Relaxed structures from a DFT study of O on S's site in free-standing monolayer 1T-ZrS2

They can include metastable forms and reference structures, such as a clean host or a free molecule. Learned potentials proposed many of the starting structures, and made any amorphous part.

A slab (OS71Zr36, charge +2), relaxed in r2SCAN+rVV10:
108
Lattice="22.0701 0 0 -11.035 19.1132 0 0 0 19" pbc="T T F"
S 1.041 1.236 7.834
S 21.013 1.236 7.837
S 9.186 1.099 8.024
S 12.876 1.099 8.025
S -0.004 17.002 8.008
S 5.4 1.005 8.148
S 16.662 1.006 8.149
S 3.552 4.201 8.138
S 18.509 4.201 8.14
S 7.305 4.254 8.104
S 11.031 4.271 8.102
S 14.757 4.254 8.105
S -0.005 4.414 8.117
S 5.503 7.439 8.128
S 16.558 7.439 8.129
S -1.84 7.464 8.127
S 1.831 7.464 8.127
S -3.702 10.616 8.126
S -0.004 10.609 8.106
S 3.694 10.617 8.127
S -5.573 13.783 8.13
S -1.862 13.782 8.054
S 1.855 13.782 8.054
S 5.565 13.783 8.13
S -3.723 16.983 8.055
S 3.715 16.983 8.055
S 9.181 7.456 8.153
S 12.88 7.456 8.154
S 7.368 10.644 8.194
S 14.694 10.644 8.194
S 11.031 10.663 8.223
S -7.415 17.063 8.245
S 7.407 17.063 8.245
S 9.217 13.859 8.262
S 12.845 13.859 8.262
S 11.031 17.124 8.399
Zr 7.427 0.023 9.438
Zr 14.636 0.023 9.439
Zr -1.836 15.923 9.438
Zr 1.828 15.923 9.438
Zr 11.031 0.007 9.46
Zr 5.465 3.199 9.518
Zr 9.182 3.213 9.534
Zr 12.879 3.214 9.534
Zr 16.595 3.2 9.52
Zr -3.677 6.39 9.526
Zr 3.67 6.39 9.524
Zr -3.67 12.725 9.545
Zr 3.662 12.725 9.546
Zr -0.004 12.755 9.494
Zr -5.493 15.846 9.522
Zr 5.485 15.847 9.522
Zr 1.681 3.258 9.648
Zr 7.338 6.37 9.571
Zr 11.031 6.38 9.561
Zr 14.724 6.371 9.573
Zr -0.004 6.453 9.594
Zr -1.845 9.581 9.57
Zr 1.837 9.581 9.57
Zr 5.516 9.565 9.6
Zr 9.191 9.552 9.628
Zr 12.871 9.552 9.628
Zr 16.546 9.564 9.6
Zr -1.691 3.258 9.651
Zr 7.367 12.738 9.672
Zr 11.031 12.744 9.706
Zr 14.695 12.738 9.672
Zr 9.211 15.937 9.712
Zr 12.851 15.936 9.711
Zr -7.136 18.986 9.811
Zr 7.129 18.988 9.81
Zr -0.004 0.134 9.957
O -0.004 2.224 10.439
S 3.541 2.116 10.937
S 7.33 2.107 10.924
S 11.031 2.106 10.926
S 14.731 2.107 10.926
S 18.521 2.116 10.939
S -0.004 14.9 10.902
S -1.834 18.058 10.895
S 1.826 18.058 10.895
S -1.808 5.325 11.036
S 1.799 5.324 11.034
S 5.473 5.28 10.981
S 9.18 5.291 10.991
S 12.881 5.292 10.992
S 16.588 5.28 10.983
S -3.668 8.476 11.006
S 3.659 8.475 11.005
S 7.333 8.471 11.035
S 11.031 8.469 11.046
S 14.728 8.472 11.035
S -0.004 8.566 11.03
S -5.484 11.685 11.036
S -1.832 11.724 10.982
S 1.823 11.724 10.982
S 5.476 11.684 11.036
S -3.647 14.892 10.952
S 3.639 14.893 10.952
S 9.179 11.67 11.105
S 12.883 11.67 11.105
S -7.306 14.889 11.072
S 7.298 14.89 11.073
S -5.378 18.01 11.079
S 5.372 18.011 11.078
S -9.154 18.16 11.149
S 9.146 18.161 11.149
S 11.031 14.888 11.166

A slab (OS71Zr36), relaxed in r2SCAN+rVV10:
108
Lattice="22.0701 0 0 -11.035 19.1132 0 0 0 19" pbc="T T F"
S 1.907 1.022 7.95
S 20.162 1.022 7.95
S 0 4.326 7.949
S 5.548 1.061 8.096
S 16.522 1.061 8.097
S 3.656 4.235 8.06
S 7.358 4.249 8.128
S 14.712 4.249 8.129
S 18.414 4.235 8.061
S 5.519 7.434 8.129
S 16.55 7.434 8.129
S -1.854 7.46 8.096
S 1.854 7.46 8.096
S 9.196 13.802 8.131
S 12.873 13.802 8.13
S -7.341 16.963 8.096
S 7.34 16.963 8.098
S 11.035 17.015 8.062
S 9.202 1.06 8.155
S 12.868 1.061 8.156
S 11.035 4.246 8.154
S 9.197 7.435 8.151
S 12.873 7.434 8.151
S -3.681 10.624 8.156
S 0 10.628 8.157
S 3.68 10.625 8.157
S 7.355 10.62 8.156
S 11.035 10.618 8.153
S 14.714 10.619 8.156
S -5.514 13.799 8.157
S -1.839 13.804 8.172
S 1.838 13.804 8.173
S 5.513 13.8 8.158
S -3.67 16.985 8.157
S 0 16.988 8.172
S 3.67 16.985 8.158
Zr 0 0.117 9.429
Zr -1.739 3.128 9.432
Zr 1.737 3.128 9.43
Zr 3.673 0.003 9.477
Zr 18.397 0.004 9.478
Zr 5.484 3.185 9.522
Zr 16.584 3.186 9.522
Zr -3.661 6.343 9.522
Zr 3.663 6.343 9.522
Zr 0.001 6.366 9.477
Zr -9.213 15.957 9.523
Zr 9.212 15.958 9.524
Zr 7.353 0.003 9.588
Zr 11.035 0.003 9.606
Zr 14.717 0.003 9.589
Zr 9.187 3.185 9.59
Zr 12.882 3.185 9.59
Zr 7.347 6.365 9.575
Zr 11.035 6.37 9.592
Zr 14.723 6.366 9.576
Zr -5.513 9.55 9.591
Zr -1.84 9.552 9.589
Zr 1.84 9.552 9.59
Zr 5.513 9.55 9.592
Zr 9.194 9.558 9.594
Zr 12.875 9.558 9.593
Zr -3.681 12.741 9.607
Zr 0 12.74 9.611
Zr 3.681 12.741 9.607
Zr -7.361 12.75 9.592
Zr 7.361 12.75 9.593
Zr 11.034 12.754 9.577
Zr -5.523 15.93 9.589
Zr -1.841 15.929 9.61
Zr 1.841 15.929 9.611
Zr 5.522 15.93 9.591
O 0 2.124 10.101
S 3.581 2.131 10.914
S 18.489 2.132 10.914
S -1.797 5.222 10.914
S 1.797 5.221 10.914
S -9.251 18.132 10.914
S 9.251 18.132 10.915
S 7.317 2.138 11.003
S 11.035 2.134 11.033
S 14.753 2.138 11.004
S 5.483 5.289 10.984
S 9.184 5.31 11.025
S 12.885 5.31 11.025
S 16.586 5.29 10.984
S 0 8.448 10.99
S -3.67 8.453 11.004
S 3.67 8.453 11.004
S 7.351 8.484 11.026
S 11.035 8.495 11.033
S 14.719 8.484 11.026
S -5.526 11.675 11.034
S -1.843 11.667 11.041
S 1.842 11.667 11.042
S 5.526 11.675 11.035
S 9.202 11.69 11.027
S 12.868 11.69 11.027
S -7.388 14.894 11.005
S -3.692 14.87 11.041
S 3.691 14.87 11.042
S 7.388 14.894 11.006
S 11.035 14.906 10.986
S -5.558 18.075 10.99
S -1.85 18.061 11.041
S 1.849 18.061 11.041
S 5.557 18.075 10.991
S 0 14.866 11.051

A slab (OS71Zr36, charge +1, net moment 1 μB), relaxed in r2SCAN+rVV10:
108
Lattice="22.0701 0 0 -11.035 19.1132 0 0 0 19" pbc="T T F"
S 1.904 1.024 7.955
S 20.165 1.024 7.954
S 0 4.324 7.954
S 5.545 1.059 8.089
S 9.201 1.057 8.144
S 12.868 1.057 8.144
S 16.524 1.059 8.089
S 3.651 4.232 8.055
S 7.356 4.246 8.112
S 11.035 4.243 8.135
S 14.714 4.245 8.112
S 18.42 4.231 8.056
S 5.516 7.434 8.11
S 9.197 7.433 8.127
S 12.874 7.433 8.127
S 16.554 7.433 8.112
S -1.851 7.459 8.088
S 1.85 7.46 8.087
S -3.678 10.626 8.143
S 0 10.63 8.148
S 3.677 10.626 8.142
S 7.353 10.62 8.133
S 11.035 10.618 8.126
S 14.717 10.621 8.134
S -5.51 13.802 8.144
S 5.51 13.802 8.142
S 9.194 13.805 8.11
S 12.876 13.805 8.11
S -7.339 16.968 8.088
S -3.669 16.984 8.15
S 3.668 16.984 8.149
S 7.339 16.967 8.087
S 11.035 17.021 8.055
S -1.837 13.806 8.165
S 1.836 13.806 8.164
S -0.001 16.987 8.165
Zr 0 0.121 9.439
Zr -1.74 3.129 9.44
Zr 1.735 3.129 9.438
Zr 3.672 0.003 9.479
Zr 18.399 0.004 9.476
Zr 5.481 3.184 9.513
Zr 16.584 3.186 9.513
Zr -3.661 6.343 9.513
Zr 3.662 6.343 9.511
Zr 0.001 6.367 9.477
Zr -9.214 15.957 9.51
Zr 9.213 15.959 9.511
Zr 7.352 0.004 9.581
Zr 11.035 0.003 9.598
Zr 14.719 0.003 9.58
Zr 9.186 3.186 9.573
Zr 12.882 3.184 9.574
Zr 7.346 6.364 9.552
Zr 11.035 6.369 9.569
Zr 14.723 6.366 9.554
Zr -5.514 9.55 9.572
Zr -1.84 9.551 9.578
Zr 1.841 9.552 9.579
Zr 5.513 9.55 9.573
Zr 9.193 9.558 9.568
Zr 12.875 9.558 9.569
Zr -3.681 12.741 9.598
Zr 0 12.74 9.605
Zr 3.681 12.741 9.597
Zr -7.361 12.75 9.574
Zr 7.361 12.751 9.572
Zr 11.034 12.754 9.551
Zr -5.524 15.93 9.581
Zr -1.842 15.929 9.606
Zr 1.841 15.929 9.606
Zr 5.523 15.931 9.58
O -0.001 2.125 10.11
S 3.588 2.133 10.913
S 18.482 2.132 10.914
S -1.802 5.228 10.913
S 1.801 5.229 10.912
S -9.249 18.125 10.913
S 9.247 18.124 10.913
S 7.32 2.141 10.993
S 11.035 2.138 11.02
S 14.75 2.14 10.993
S 5.487 5.293 10.97
S 9.185 5.313 11.005
S 12.884 5.313 11.006
S 16.582 5.292 10.972
S -3.674 8.456 10.992
S 0 8.452 10.985
S 3.674 8.455 10.992
S 7.354 8.484 11.005
S 11.035 8.495 11.009
S 14.716 8.484 11.005
S -5.53 11.673 11.02
S -1.844 11.666 11.034
S 1.844 11.667 11.033
S 5.529 11.674 11.019
S 9.204 11.689 11.004
S 12.865 11.688 11.005
S -7.39 14.889 10.992
S -3.693 14.869 11.035
S 0 14.866 11.046
S 3.692 14.869 11.034
S 7.389 14.889 10.991
S 11.035 14.9 10.969
S -5.556 18.073 10.986
S -1.849 18.063 11.035
S 1.849 18.062 11.034
S 5.554 18.073 10.985

A slab (OS71Zr36), relaxed in HSE06:
108
Lattice="22.0655 0 0 -11.0328 19.1093 0 0 0 19" pbc="T T F"
S 1.913 1.025 7.974
S 20.159 1.027 7.965
S 0.002 4.329 7.979
S 5.543 1.061 8.119
S 16.522 1.063 8.102
S 3.651 4.23 8.085
S 7.351 4.243 8.139
S 14.712 4.246 8.132
S 18.418 4.233 8.079
S 5.513 7.425 8.133
S 9.192 7.426 8.143
S 12.873 7.428 8.145
S 16.554 7.429 8.136
S -1.849 7.455 8.118
S 1.849 7.452 8.116
S 7.35 10.614 8.139
S 11.035 10.614 8.135
S 14.717 10.617 8.15
S 5.509 13.798 8.14
S 9.195 13.803 8.112
S 12.876 13.805 8.122
S -7.337 16.969 8.11
S 3.668 16.984 8.149
S 7.34 16.968 8.091
S 11.037 17.02 8.063
S 9.195 1.06 8.164
S 12.864 1.061 8.156
S 11.031 4.241 8.155
S -3.676 10.621 8.163
S -0.002 10.622 8.165
S 3.674 10.617 8.152
S -5.509 13.801 8.159
S -1.84 13.802 8.175
S 1.834 13.801 8.166
S -3.672 16.985 8.167
S -0.004 16.987 8.171
Zr 0 0.122 9.438
Zr -1.736 3.126 9.447
Zr 3.673 0.002 9.501
Zr 18.392 0.003 9.481
Zr 1.735 3.126 9.452
Zr 5.482 3.184 9.537
Zr 16.582 3.185 9.525
Zr -3.66 6.342 9.533
Zr 3.661 6.341 9.533
Zr 0.001 6.366 9.504
Zr -9.211 15.954 9.517
Zr 9.211 15.955 9.505
Zr 7.352 0.003 9.597
Zr 11.033 0.003 9.601
Zr 14.714 0.003 9.579
Zr 9.185 3.184 9.591
Zr 12.88 3.184 9.584
Zr 7.345 6.364 9.57
Zr 11.033 6.368 9.578
Zr 14.721 6.364 9.569
Zr -5.512 9.548 9.586
Zr 5.512 9.548 9.577
Zr -1.84 9.551 9.596
Zr 1.84 9.551 9.591
Zr 9.192 9.556 9.568
Zr 12.873 9.556 9.572
Zr -7.359 12.748 9.579
Zr -3.681 12.738 9.603
Zr 0 12.738 9.603
Zr 3.681 12.738 9.587
Zr 7.359 12.748 9.563
Zr 11.033 12.751 9.55
Zr -5.521 15.926 9.592
Zr -1.841 15.926 9.607
Zr 1.84 15.926 9.595
Zr 5.521 15.926 9.57
O -0.001 2.121 10.102
S 3.582 2.131 10.928
S 18.481 2.127 10.915
S -1.801 5.22 10.926
S 1.801 5.222 10.927
S -9.254 18.122 10.916
S 9.247 18.12 10.905
S 7.32 2.138 11.005
S 11.035 2.133 11.023
S 14.748 2.134 10.992
S 5.487 5.293 10.984
S 9.185 5.313 11.012
S 12.881 5.31 11.009
S 16.578 5.288 10.979
S -3.674 8.455 11.002
S 0.002 8.456 10.996
S 3.675 8.459 10.997
S 7.354 8.488 11.003
S 11.031 8.497 11.005
S 14.71 8.485 11.008
S -5.529 11.674 11.02
S -1.841 11.67 11.033
S 1.846 11.671 11.026
S 5.529 11.677 11.006
S 9.2 11.689 10.992
S 12.86 11.687 10.999
S -7.39 14.886 10.992
S -3.689 14.866 11.033
S 0.004 14.864 11.035
S 3.692 14.866 11.016
S 7.386 14.887 10.975
S 11.028 14.897 10.961
S -5.552 18.066 10.995
S -1.844 18.055 11.034
S 1.85 18.054 11.024
S 5.552 18.064 10.974

A slab (OS71Zr36, charge -1, net moment 1 μB), relaxed in r2SCAN+rVV10:
108
Lattice="22.0701 0 0 -11.035 19.1132 0 0 0 19" pbc="T T F"
S 1.907 1.025 7.957
S 20.166 1.025 7.958
S 0.002 4.326 7.955
S 5.547 1.062 8.1
S 9.202 1.063 8.15
S 16.526 1.063 8.096
S 3.655 4.234 8.068
S 7.358 4.25 8.124
S 14.715 4.25 8.123
S 18.417 4.234 8.068
S 5.518 7.435 8.126
S 9.199 7.436 8.149
S 12.874 7.435 8.145
S 16.555 7.435 8.13
S -1.853 7.459 8.095
S 1.855 7.46 8.098
S -3.679 10.625 8.146
S 3.681 10.625 8.147
S 11.036 10.62 8.143
S -5.514 13.802 8.148
S 9.197 13.806 8.127
S 12.876 13.807 8.13
S -7.343 16.967 8.094
S 7.345 16.967 8.094
S 11.036 17.02 8.069
S 12.871 1.063 8.152
S 11.037 4.247 8.153
S 0.002 10.629 8.153
S 7.356 10.622 8.153
S 14.717 10.622 8.153
S -1.837 13.806 8.165
S 1.84 13.806 8.161
S 5.517 13.802 8.152
S -3.67 16.988 8.153
S 0.001 16.991 8.158
S 3.673 16.988 8.152
Zr 0.001 0.117 9.44
Zr -1.737 3.129 9.441
Zr 1.738 3.129 9.443
Zr 3.675 0 9.487
Zr 18.398 0.003 9.486
Zr 5.486 3.186 9.528
Zr 16.584 3.187 9.528
Zr -3.661 6.345 9.53
Zr 3.663 6.346 9.528
Zr 0 6.37 9.485
Zr -9.211 15.956 9.531
Zr 9.213 15.956 9.53
Zr 7.354 0.003 9.587
Zr 11.036 0.003 9.601
Zr 14.718 0.003 9.586
Zr 9.189 3.186 9.59
Zr 12.882 3.186 9.589
Zr 7.348 6.367 9.576
Zr 11.036 6.371 9.591
Zr 14.724 6.368 9.576
Zr -5.512 9.552 9.591
Zr -1.84 9.554 9.588
Zr 1.84 9.554 9.588
Zr 5.514 9.552 9.59
Zr 9.196 9.559 9.591
Zr 12.877 9.559 9.591
Zr -3.681 12.741 9.601
Zr 0 12.741 9.604
Zr 3.681 12.742 9.602
Zr -7.36 12.751 9.591
Zr 7.361 12.751 9.591
Zr 11.036 12.754 9.577
Zr -5.521 15.929 9.587
Zr -1.841 15.929 9.604
Zr 1.841 15.929 9.604
Zr 5.522 15.93 9.586
O 0 2.125 10.115
S 3.583 2.131 10.928
S 18.489 2.132 10.928
S -1.798 5.223 10.923
S 1.798 5.224 10.925
S -9.252 18.13 10.925
S 9.252 18.131 10.927
S 7.318 2.136 11.006
S 11.035 2.133 11.039
S 14.751 2.136 11.006
S 5.485 5.29 10.988
S 9.185 5.31 11.029
S 12.884 5.309 11.025
S 16.585 5.29 10.993
S -3.671 8.455 11.007
S 0 8.452 11.001
S 3.67 8.454 11.006
S 7.352 8.485 11.032
S 11.034 8.494 11.031
S 14.718 8.485 11.033
S -5.526 11.676 11.033
S -1.841 11.669 11.042
S 1.841 11.668 11.039
S 5.525 11.676 11.037
S 9.201 11.689 11.026
S 12.869 11.689 11.03
S -7.387 14.891 11.007
S -3.69 14.87 11.045
S -0.001 14.865 11.045
S 3.69 14.87 11.044
S 7.385 14.892 11.007
S 11.035 14.903 10.997
S -5.554 18.072 10.998
S -1.849 18.059 11.038
S 1.849 18.06 11.041
S 5.554 18.073 10.993

A slab (OS71Zr36, charge -2), relaxed in r2SCAN+rVV10:
108
Lattice="22.0701 0 0 -11.035 19.1132 0 0 0 19" pbc="T T F"
S 0.001 4.326 7.95
S 1.907 1.023 7.951
S 20.166 1.024 7.954
S 5.548 1.062 8.093
S 9.203 1.063 8.145
S 12.872 1.063 8.148
S 16.527 1.063 8.093
S 3.656 4.235 8.064
S 7.359 4.248 8.121
S 14.716 4.249 8.123
S 18.417 4.235 8.067
S 5.519 7.436 8.121
S 9.2 7.437 8.145
S 12.875 7.436 8.143
S 16.556 7.436 8.127
S -1.854 7.459 8.091
S 1.855 7.461 8.092
S -3.679 10.625 8.145
S 3.683 10.626 8.145
S 11.037 10.62 8.144
S -5.514 13.801 8.147
S 9.198 13.807 8.128
S 12.877 13.807 8.13
S -7.342 16.965 8.093
S 7.346 16.966 8.096
S 11.036 17.018 8.071
S 11.038 4.247 8.153
S 0.002 10.629 8.152
S 7.358 10.623 8.155
S 14.717 10.622 8.157
S -1.836 13.806 8.162
S 1.84 13.807 8.159
S 5.518 13.802 8.151
S -3.669 16.987 8.153
S 0.002 16.989 8.158
S 3.674 16.987 8.154
Zr 0.002 0.117 9.438
Zr -1.737 3.13 9.438
Zr 1.74 3.129 9.437
Zr 3.678 0.001 9.487
Zr 18.397 0.003 9.49
Zr 5.488 3.186 9.527
Zr 16.584 3.187 9.531
Zr -3.662 6.346 9.532
Zr 3.664 6.346 9.527
Zr 0.001 6.372 9.484
Zr -9.209 15.955 9.536
Zr 9.213 15.955 9.537
Zr 7.355 0.003 9.586
Zr 11.037 0.003 9.603
Zr 14.718 0.003 9.587
Zr 9.19 3.186 9.591
Zr 12.883 3.186 9.592
Zr 7.349 6.367 9.575
Zr 11.037 6.371 9.593
Zr 14.724 6.368 9.579
Zr -5.512 9.552 9.594
Zr -1.839 9.555 9.587
Zr 1.841 9.555 9.586
Zr 5.515 9.552 9.592
Zr 9.196 9.559 9.595
Zr 12.877 9.559 9.595
Zr -3.679 12.742 9.605
Zr 0.001 12.742 9.607
Zr 3.681 12.743 9.604
Zr -7.358 12.75 9.596
Zr 7.362 12.75 9.595
Zr 11.037 12.753 9.582
Zr -5.519 15.93 9.588
Zr -1.839 15.929 9.606
Zr 1.842 15.93 9.607
Zr 5.522 15.931 9.589
O 0.001 2.126 10.114
S 3.583 2.134 10.928
S 18.491 2.134 10.931
S -1.796 5.222 10.927
S 1.799 5.222 10.926
S -9.251 18.133 10.93
S 9.254 18.134 10.933
S 7.319 2.138 11.007
S 11.035 2.134 11.043
S 14.751 2.137 11.01
S 5.485 5.291 10.993
S 9.186 5.31 11.035
S 12.885 5.31 11.034
S 16.586 5.291 11.001
S -3.669 8.456 11.01
S 0.001 8.453 11.003
S 3.671 8.455 11.007
S 7.352 8.485 11.036
S 11.035 8.494 11.036
S 14.72 8.486 11.039
S -5.524 11.676 11.043
S -1.84 11.668 11.05
S 1.841 11.668 11.046
S 5.526 11.676 11.045
S 9.202 11.689 11.037
S 12.87 11.689 11.041
S -7.385 14.893 11.013
S 0 14.867 11.049
S 7.386 14.893 11.013
S 11.037 14.904 11.006
S -5.553 18.074 11.004
S -1.849 18.061 11.045
S 1.85 18.061 11.049
S 5.554 18.074 11.002
S -3.689 14.872 11.05
S 3.691 14.871 11.05

A slab (OS71Zr36, charge +2), relaxed in HSE06:
108
Lattice="22.0655 0 0 -11.0328 19.1093 0 0 0 19" pbc="T T F"
S 1.044 1.251 7.845
S 21.025 1.251 7.838
S 9.185 1.095 8.092
S 12.863 1.096 8.08
S 14.745 4.247 8.14
S 0 4.417 8.137
S -1.838 7.462 8.149
S -0.005 10.609 8.131
S 3.693 10.613 8.147
S -1.864 13.785 8.096
S 1.85 13.783 8.086
S 5.558 13.781 8.149
S -3.717 16.985 8.117
S -0.009 17.004 8.064
S 3.704 16.983 8.095
S 5.413 0.996 8.211
S 16.643 0.998 8.186
S 3.561 4.196 8.175
S 7.308 4.244 8.153
S 18.5 4.2 8.162
S 11.025 4.261 8.152
S 5.506 7.433 8.155
S 9.179 7.447 8.181
S 12.875 7.449 8.179
S 16.551 7.438 8.151
S 1.833 7.46 8.151
S -3.702 10.618 8.153
S 7.365 10.64 8.208
S 14.693 10.644 8.215
S 11.029 10.66 8.236
S -5.566 13.786 8.168
S 9.214 13.859 8.27
S 12.848 13.862 8.28
S -7.394 17.066 8.292
S 7.391 17.063 8.269
S 11.033 17.125 8.409
Zr 7.435 0.021 9.505
Zr 11.029 0.006 9.52
Zr 14.622 0.021 9.482
Zr 16.591 3.198 9.54
Zr -3.679 6.388 9.537
Zr 3.671 6.388 9.545
Zr -0.004 12.75 9.519
Zr 5.477 15.837 9.543
Zr -1.833 15.916 9.486
Zr 1.825 15.916 9.473
Zr 5.466 3.198 9.561
Zr 9.181 3.214 9.589
Zr 12.876 3.214 9.579
Zr 7.337 6.369 9.599
Zr 11.029 6.38 9.587
Zr 14.72 6.369 9.591
Zr -0.004 6.455 9.613
Zr -1.846 9.577 9.584
Zr 1.838 9.578 9.583
Zr 5.516 9.562 9.613
Zr 9.19 9.551 9.635
Zr 12.868 9.551 9.637
Zr 16.541 9.562 9.617
Zr -3.668 12.718 9.575
Zr 3.66 12.718 9.561
Zr -5.485 15.837 9.569
Zr -1.684 3.262 9.657
Zr 1.676 3.261 9.667
Zr 7.366 12.735 9.676
Zr 11.028 12.744 9.706
Zr 14.691 12.735 9.69
Zr 9.208 15.937 9.712
Zr 12.849 15.937 9.725
Zr 7.108 18.974 9.84
Zr -0.004 0.139 9.946
Zr -7.116 18.974 9.867
O -0.005 2.227 10.434
S 18.521 2.113 10.94
S 0 14.886 10.933
S -1.828 18.046 10.949
S 1.828 18.046 10.936
S 3.533 2.116 10.96
S 7.328 2.112 10.973
S 11.032 2.109 10.973
S 14.733 2.109 10.954
S -1.808 5.322 11.041
S 1.798 5.325 11.047
S 5.471 5.286 11.005
S 9.179 5.302 11.021
S 12.881 5.299 11.015
S 16.586 5.281 10.992
S -3.668 8.471 11.012
S 3.66 8.476 11.013
S 7.335 8.477 11.043
S 14.722 8.472 11.043
S -0.004 8.565 11.038
S -1.83 11.714 10.999
S 1.826 11.716 10.993
S 5.48 11.683 11.04
S -3.645 14.878 10.989
S 3.641 14.88 10.97
S 11.028 8.475 11.054
S -5.488 11.678 11.051
S 9.179 11.672 11.101
S 12.873 11.67 11.107
S -7.315 14.882 11.091
S 7.302 14.884 11.072
S -5.369 17.995 11.133
S 5.362 17.994 11.106
S 9.146 18.161 11.141
S 11.024 14.888 11.162
S -9.162 18.162 11.155

A slab (OS71Zr36, charge +1, net moment 1 μB), relaxed in HSE06:
108
Lattice="22.0655 0 0 -11.0328 19.1093 0 0 0 19" pbc="T T F"
S 1.038 1.252 7.833
S 21.018 1.253 7.835
S 9.19 1.088 8.073
S 12.874 1.088 8.072
S 7.31 4.243 8.144
S 14.754 4.244 8.146
S 11.032 4.26 8.146
S -0.002 4.425 8.142
S -1.855 13.779 8.11
S 1.852 13.78 8.109
S -3.708 16.973 8.121
S -0.001 16.989 8.076
S 3.706 16.974 8.121
S 5.423 0.995 8.192
S 16.641 0.997 8.193
S 3.56 4.203 8.173
S 18.503 4.204 8.175
S 5.506 7.436 8.161
S 9.184 7.448 8.179
S 12.88 7.448 8.181
S 16.558 7.436 8.164
S -1.839 7.466 8.168
S 1.835 7.466 8.166
S -3.695 10.615 8.175
S -0.002 10.611 8.16
S 3.693 10.615 8.172
S 7.365 10.638 8.226
S 14.699 10.638 8.228
S 11.032 10.654 8.248
S -5.558 13.78 8.174
S 5.557 13.781 8.17
S 9.213 13.853 8.281
S 12.851 13.853 8.282
S -7.387 17.052 8.285
S 7.386 17.052 8.283
S 11.032 17.118 8.408
Zr 7.447 0.017 9.503
Zr 11.033 0.006 9.517
Zr 14.618 0.019 9.504
Zr -1.827 15.92 9.502
Zr 1.827 15.92 9.502
Zr 5.473 3.195 9.552
Zr 9.187 3.208 9.574
Zr 12.876 3.208 9.576
Zr 16.59 3.196 9.554
Zr -3.682 6.39 9.561
Zr 3.68 6.39 9.557
Zr 7.347 6.365 9.599
Zr 11.032 6.372 9.594
Zr 14.717 6.365 9.602
Zr 0 6.464 9.625
Zr -5.522 9.561 9.636
Zr -1.843 9.584 9.609
Zr 1.842 9.585 9.607
Zr 5.52 9.561 9.633
Zr -3.66 12.722 9.595
Zr 3.659 12.722 9.593
Zr 0 12.756 9.552
Zr -5.478 15.835 9.578
Zr 5.476 15.835 9.576
Zr -1.683 3.267 9.661
Zr 1.679 3.267 9.659
Zr 9.193 9.543 9.651
Zr 12.871 9.543 9.652
Zr 7.365 12.73 9.696
Zr 11.032 12.735 9.718
Zr 14.699 12.73 9.698
Zr 9.209 15.93 9.721
Zr 12.854 15.93 9.721
Zr -7.106 18.973 9.844
Zr 7.105 18.973 9.843
Zr -0.001 0.137 9.936
O -0.001 2.224 10.428
S 3.536 2.111 10.946
S 18.528 2.11 10.947
S 7.331 2.116 10.965
S 11.031 2.115 10.968
S 14.732 2.116 10.966
S 5.478 5.278 11.01
S 9.181 5.294 11.027
S 12.881 5.294 11.029
S 16.585 5.278 11.013
S -3.667 8.473 11.036
S 3.666 8.472 11.033
S -1.83 11.714 11.033
S 1.83 11.714 11.033
S -3.645 14.883 11.004
S 0 14.893 10.961
S 3.644 14.882 11.003
S -1.826 18.055 10.963
S 1.825 18.054 10.962
S -1.801 5.317 11.059
S 1.801 5.316 11.056
S 7.341 8.47 11.055
S 11.032 8.472 11.065
S 14.722 8.47 11.058
S 0 8.561 11.062
S -5.489 11.679 11.073
S 5.487 11.678 11.07
S 9.186 11.669 11.122
S 12.878 11.669 11.122
S -7.317 14.885 11.096
S 7.315 14.884 11.095
S -5.37 18.001 11.131
S 5.37 18.001 11.131
S -9.155 18.166 11.142
S 9.153 18.165 11.142
S 11.032 14.889 11.167
